Relaxed structures: CaFI on PtO2

In the stack, the two sheets are strained by up to about 3% to share a cell.

The stack (Ca16F16I16O30Pt15), relaxed in r2SCAN+rVV10:
93
Lattice="11.2571 0 0 -0.2158 11.255 0 0 0 24.9022" pbc="T T F"
O 6.509 0.241 7.002
O 3.489 0.993 7.001
O 0.475 1.744 7.003
O 8.717 2.492 7.002
O 5.697 3.246 7.001
O 2.683 3.994 7.003
O 10.925 4.742 7.002
O 7.907 5.497 7.001
O 4.891 6.245 7.003
O 1.877 6.994 7.003
O 10.115 7.747 7.002
O 7.099 8.496 7.003
O 4.085 9.245 7.002
O 1.066 9.997 7.002
O 9.307 10.748 7.003
Pt 0 0 7.949
Pt 5.224 1.501 7.944
Pt 7.432 3.753 7.944
Pt 9.641 6.003 7.946
Pt 0.593 8.253 7.948
Pt 8.833 9.004 7.949
Pt 2.801 10.504 7.947
Pt 8.241 0.75 7.951
Pt 2.208 2.251 7.951
Pt 10.449 3.001 7.951
Pt 4.416 4.502 7.952
Pt 1.4 5.252 7.951
Pt 6.625 6.753 7.951
Pt 3.608 7.503 7.951
Pt 5.817 9.754 7.951
O 1.734 0.503 8.891
O 9.975 1.259 8.899
O 6.955 2.012 8.886
O 3.942 2.756 8.896
O 0.926 3.51 8.898
O 9.161 4.259 8.889
O 6.152 5.01 8.896
O 3.133 5.761 8.897
O 0.115 6.51 8.895
O 8.363 7.261 8.892
O 5.341 8.011 8.898
O 2.326 8.764 8.895
O 10.57 9.509 8.888
O 7.55 10.262 8.899
O 4.535 11.017 8.89
I 1.69 1.581 12.069
I 7.321 1.574 12.075
I 4.45 4.391 12.065
I 10.084 4.392 12.07
I 1.583 7.204 12.064
I 7.207 7.204 12.068
I 4.341 10.014 12.069
I 9.968 10.021 12.072
Ca 4.504 1.577 13.721
Ca 10.133 1.576 13.721
Ca 1.636 4.39 13.72
Ca 7.265 4.39 13.721
Ca 4.397 7.204 13.72
Ca 10.025 7.204 13.72
Ca 1.529 10.017 13.72
Ca 7.157 10.018 13.72
F 0.311 0.17 14.983
F 3.125 0.17 14.986
F 5.938 0.17 14.983
F 8.753 0.17 14.988
F 0.256 2.984 14.987
F 3.071 2.984 14.983
F 5.885 2.984 14.986
F 8.699 2.984 14.983
F 0.203 5.798 14.984
F 3.017 5.798 14.987
F 5.831 5.797 14.984
F 8.645 5.798 14.986
F 0.149 8.611 14.986
F 2.962 8.612 14.984
F 5.777 8.612 14.987
F 8.591 8.611 14.983
Ca 1.69 1.577 16.251
Ca 7.319 1.576 16.251
Ca 4.451 4.39 16.252
Ca 10.079 4.39 16.251
Ca 1.583 7.204 16.252
Ca 7.211 7.204 16.251
Ca 4.343 10.018 16.251
Ca 9.971 10.018 16.251
I 4.504 1.577 17.904
I 10.133 1.577 17.904
I 1.636 4.391 17.904
I 7.265 4.391 17.904
I 4.396 7.205 17.904
I 10.025 7.205 17.904
I 1.528 10.018 17.904
I 7.157 10.018 17.904
